Relaxed crystal structures

MnPt5 (Cmmm), relaxed in r2SCAN:
{"group": "Cmmm", "cell": {"a": 3.907, "b": 11.85, "c": 3.913}, "sites": [["Mn", "2a", 0, 0, 0], ["Pt", "2c", 0.5, 0, 0.5], ["Pt", "4i", 0, 0.3394, 0], ["Pt", "4j", 0, 0.1672, 0.5]]}

MnPt5 (C2/m), relaxed in r2SCAN:
{"group": "C2/m", "cell": {"a": 4.793, "b": 8.395, "c": 4.792, "beta": 109.63}, "sites": [["Mn", "2a", 0, 0, 0], ["Pt", "4g", 0, 0.3351, 0], ["Pt", "4h", 0, 0.1659, 0.5], ["Pt", "2d", 0, 0.5, 0.5]]}

FePd8 (I4/mmm), relaxed in r2SCAN:
{"group": "I4/mmm", "cell": {"a": 8.248, "c": 3.885}, "sites": [["Fe", "2a", 0, 0, 0], ["Pd", "8h", 0.337, 0.337, 0], ["Pd", "8i", 0.3293, 0, 0]]}

Fe5Ni7 (C2/m), relaxed in r2SCAN:
{"group": "C2/m", "cell": {"a": 10.682, "b": 3.446, "c": 7.235, "beta": 90.55}, "sites": [["Fe", "2a", 0, 0, 0], ["Fe", "4i", 0.1683, 0, 0.2432], ["Fe", "4i", 0.3382, 0, 0.4922], ["Ni", "2c", 0, 0, 0.5], ["Ni", "4i", 0.1658, 0, 0.7507], ["Ni", "4i", 0.3327, 0, 0.9988], ["Ni", "4i", 0.4977, 0, 0.7497]]}

Fe5Ni7 (P4/mmm), relaxed in r2SCAN:
{"group": "P4/mmm", "cell": {"a": 3.535, "c": 10.615}, "sites": [["Fe", "1a", 0, 0, 0], ["Fe", "2g", 0, 0, 0.3329], ["Fe", "2h", 0.5, 0.5, 0.3332], ["Ni", "1c", 0.5, 0.5, 0], ["Ni", "4i", 0, 0.5, 0.1634], ["Ni", "2e", 0, 0.5, 0.5]]}

Fe3Pt7 (C2/m), relaxed in r2SCAN:
{"group": "C2/m", "cell": {"a": 12.458, "b": 7.736, "c": 6.053, "beta": 91.43}, "sites": [["Fe", "4g", 0, 0.2325, 0], ["Fe", "4i", 0.2489, 0, 0.515], ["Fe", "4i", 0.3421, 0, 0.0996], ["Pt", "4i", 0.0528, 0, 0.3053], ["Pt", "4i", 0.1498, 0, 0.8908], ["Pt", "4i", 0.452, 0, 0.7426], ["Pt", "8j", 0.0999, 0.2685, 0.6054], ["Pt", "8j", 0.1997, 0.2471, 0.2029]]}

Fe3Pt7 (P4/mmm), relaxed in r2SCAN:
{"group": "P4/mmm", "cell": {"a": 3.905, "c": 19.039}, "sites": [["Fe", "1a", 0, 0, 0], ["Fe", "1c", 0.5, 0.5, 0], ["Fe", "2g", 0, 0, 0.1972], ["Fe", "2g", 0, 0, 0.3992], ["Pt", "2h", 0.5, 0.5, 0.1976], ["Pt", "2h", 0.5, 0.5, 0.399], ["Pt", "4i", 0, 0.5, 0.0934], ["Pt", "4i", 0, 0.5, 0.2983], ["Pt", "2e", 0, 0.5, 0.5]]}
